Relaxed surfaces of CsSi2Sc12Te12 (P-3m1)

Miller indices refer to the conventional cell with roughly a = 4.1 Å, c = 46.5 Å. A slab's termination, or an adsorbate's site, needn't be the most stable one. Unless it was free, the lattice is the bulk crystal's, which may come from another functional.

A (0001) slab (2 Cs, 24 Sc, 4 Si and 24 Te atoms), relaxed in r2SCAN+rVV10:
54
Lattice="4.118 0 0 0 7.1326 0 0 0 63.6661" pbc="T T F"
Cs 0 7.055 8.34
Te 0 2.396 11.008
Te 2.059 5.923 11.074
Sc 2.059 3.526 12.639
Sc 0 0.035 12.664
Te 0 4.753 14.431
Te 2.059 1.188 14.458
Sc 2.059 3.575 16.142
Sc 0 7.121 16.143
Te 0 2.377 17.882
Te 2.059 5.943 17.89
Sc 0 0.003 19.612
Sc 2.059 3.562 19.609
Te 2.059 1.189 21.336
Te 0 4.755 21.334
Sc 0 0 23.067
Sc 2.059 3.567 23.067
Te 0 2.378 24.77
Te 2.059 5.944 24.77
Sc 0 0.001 26.511
Sc 2.059 3.567 26.511
Te 2.059 1.189 28.214
Te 0 4.755 28.214
Sc 0 0 30.2
Sc 2.059 3.566 30.2
Si 0 2.378 31.724
Si 2.059 5.945 31.724
Si 2.059 1.188 31.942
Si 0 4.754 31.942
Sc 0 0 33.466
Sc 2.059 3.566 33.466
Te 0 2.378 35.452
Te 2.059 5.944 35.453
Sc 0 -0.001 37.155
Sc 2.059 3.565 37.155
Te 2.059 1.188 38.896
Te 0 4.755 38.896
Sc 0 0 40.599
Sc 2.059 3.566 40.6
Te 0 2.378 42.33
Te 2.059 5.944 42.332
Sc 0 0.004 44.057
Sc 2.059 3.563 44.054
Te 2.059 1.19 45.784
Te 0 4.756 45.776
Sc 2.059 3.578 47.523
Sc 0 7.124 47.525
Te 0 2.378 49.209
Te 2.059 5.946 49.235
Sc 0 0.04 51.027
Sc 2.059 3.532 51.003
Te 0 4.776 52.592
Te 2.059 1.17 52.658
Cs 2.059 3.644 55.326

A (0001) slab with CsSc10Te12 beyond the crystal's formula (2 Cs, 22 Sc, 2 Si and 24 Te atoms), relaxed in r2SCAN+rVV10:
50
Lattice="4.118 0 0 -2.059 3.5663 0 0 0 103.7094" pbc="T T F"
Te 0 2.378 8.164
Sc 0 0 9.675
Te 2.059 1.189 11.586
Sc 0 0 13.299
Te 0 2.378 15.035
Sc 0 0 16.75
Te 2.059 1.189 18.474
Sc 0 0 20.207
Te 0 2.378 21.909
Sc 0 0 23.681
Te 2.059 1.189 25.314
Cs 0 0 28.193
Te 0 2.378 31.068
Sc 0 0 32.702
Te 2.059 1.189 34.469
Sc 0 0 36.164
Te 0 2.378 37.907
Sc 0 0 39.633
Te 2.059 1.189 41.356
Sc 0 0 43.087
Te 0 2.378 44.79
Sc 0 0 46.531
Te 2.059 1.189 48.233
Sc 0 0 50.221
Si 0 2.378 51.748
Si 2.059 1.189 51.962
Sc 0 0 53.489
Te 0 2.378 55.476
Sc 0 0 57.178
Te 2.059 1.189 58.919
Sc 0 0 60.622
Te 0 2.378 62.354
Sc 0 0 64.077
Te 2.059 1.189 65.802
Sc 0 0 67.545
Te 0 2.378 69.241
Sc 0 0 71.007
Te 2.059 1.189 72.642
Cs 0 0 75.516
Te 0 2.378 78.396
Sc 0 0 80.029
Te 2.059 1.189 81.8
Sc 0 0 83.502
Te 0 2.378 85.235
Sc 0 0 86.959
Te 2.059 1.189 88.675
Sc 0 0 90.411
Te 0 2.378 92.124
Sc 0 0 94.034
Te 2.059 1.189 95.545

A (0001) slab with CsSc8Te10 beyond the crystal's formula (2 Cs, 20 Sc, 2 Si and 22 Te atoms), relaxed in r2SCAN+rVV10:
46
Lattice="4.118 0 0 -2.059 3.5663 0 0 0 96.8221" pbc="T T F"
Te 2.059 1.189 8.179
Sc 0 0 9.69
Te 0 2.378 11.6
Sc 0 0 13.317
Te 2.059 1.189 15.052
Sc 0 0 16.782
Te 0 2.378 18.483
Sc 0 0 20.247
Te 2.059 1.189 21.883
Cs 0 0 24.757
Te 0 2.378 27.631
Sc 0 0 29.266
Te 2.059 1.189 31.032
Sc 0 0 32.726
Te 0 2.378 34.468
Sc 0 0 36.193
Te 2.059 1.189 37.916
Sc 0 0 39.646
Te 0 2.378 41.348
Sc 0 0 43.089
Te 2.059 1.189 44.791
Sc 0 0 46.777
Si 0 2.378 48.305
Si 2.059 1.189 48.517
Sc 0 0 50.045
Te 0 2.378 52.031
Sc 0 0 53.733
Te 2.059 1.189 55.474
Sc 0 0 57.176
Te 0 2.378 58.906
Sc 0 0 60.629
Te 2.059 1.189 62.354
Sc 0 0 64.096
Te 0 2.378 65.79
Sc 0 0 67.556
Te 2.059 1.189 69.191
Cs 0 0 72.065
Te 0 2.378 74.939
Sc 0 0 76.575
Te 2.059 1.189 78.339
Sc 0 0 80.04
Te 0 2.378 81.77
Sc 0 0 83.505
Te 2.059 1.189 85.222
Sc 0 0 87.132
Te 0 2.378 88.643

A (0001) slab with CsSc4Te6 beyond the crystal's formula (2 Cs, 16 Sc, 2 Si and 18 Te atoms), relaxed in r2SCAN+rVV10:
38
Lattice="4.118 0 0 -2.059 3.5663 0 0 0 83.0832" pbc="T T F"
Te 2.059 1.189 8.155
Sc 0 0 9.668
Te 0 2.378 11.58
Sc 0 0 13.361
Te 2.059 1.189 15.007
Cs 0 0 17.885
Te 0 2.378 20.759
Sc 0 0 22.394
Te 2.059 1.189 24.16
Sc 0 0 25.855
Te 0 2.378 27.597
Sc 0 0 29.322
Te 2.059 1.189 31.045
Sc 0 0 32.776
Te 0 2.378 34.478
Sc 0 0 36.218
Te 2.059 1.189 37.92
Sc 0 0 39.908
Si 0 2.378 41.434
Si 2.059 1.189 41.649
Sc 0 0 43.175
Te 0 2.378 45.163
Sc 0 0 46.865
Te 2.059 1.189 48.606
Sc 0 0 50.308
Te 0 2.378 52.039
Sc 0 0 53.761
Te 2.059 1.189 55.486
Sc 0 0 57.228
Te 0 2.378 58.923
Sc 0 0 60.689
Te 2.059 1.189 62.324
Cs 0 0 65.198
Te 0 2.378 68.077
Sc 0 0 69.722
Te 2.059 1.189 71.503
Sc 0 0 73.415
Te 0 2.378 74.928
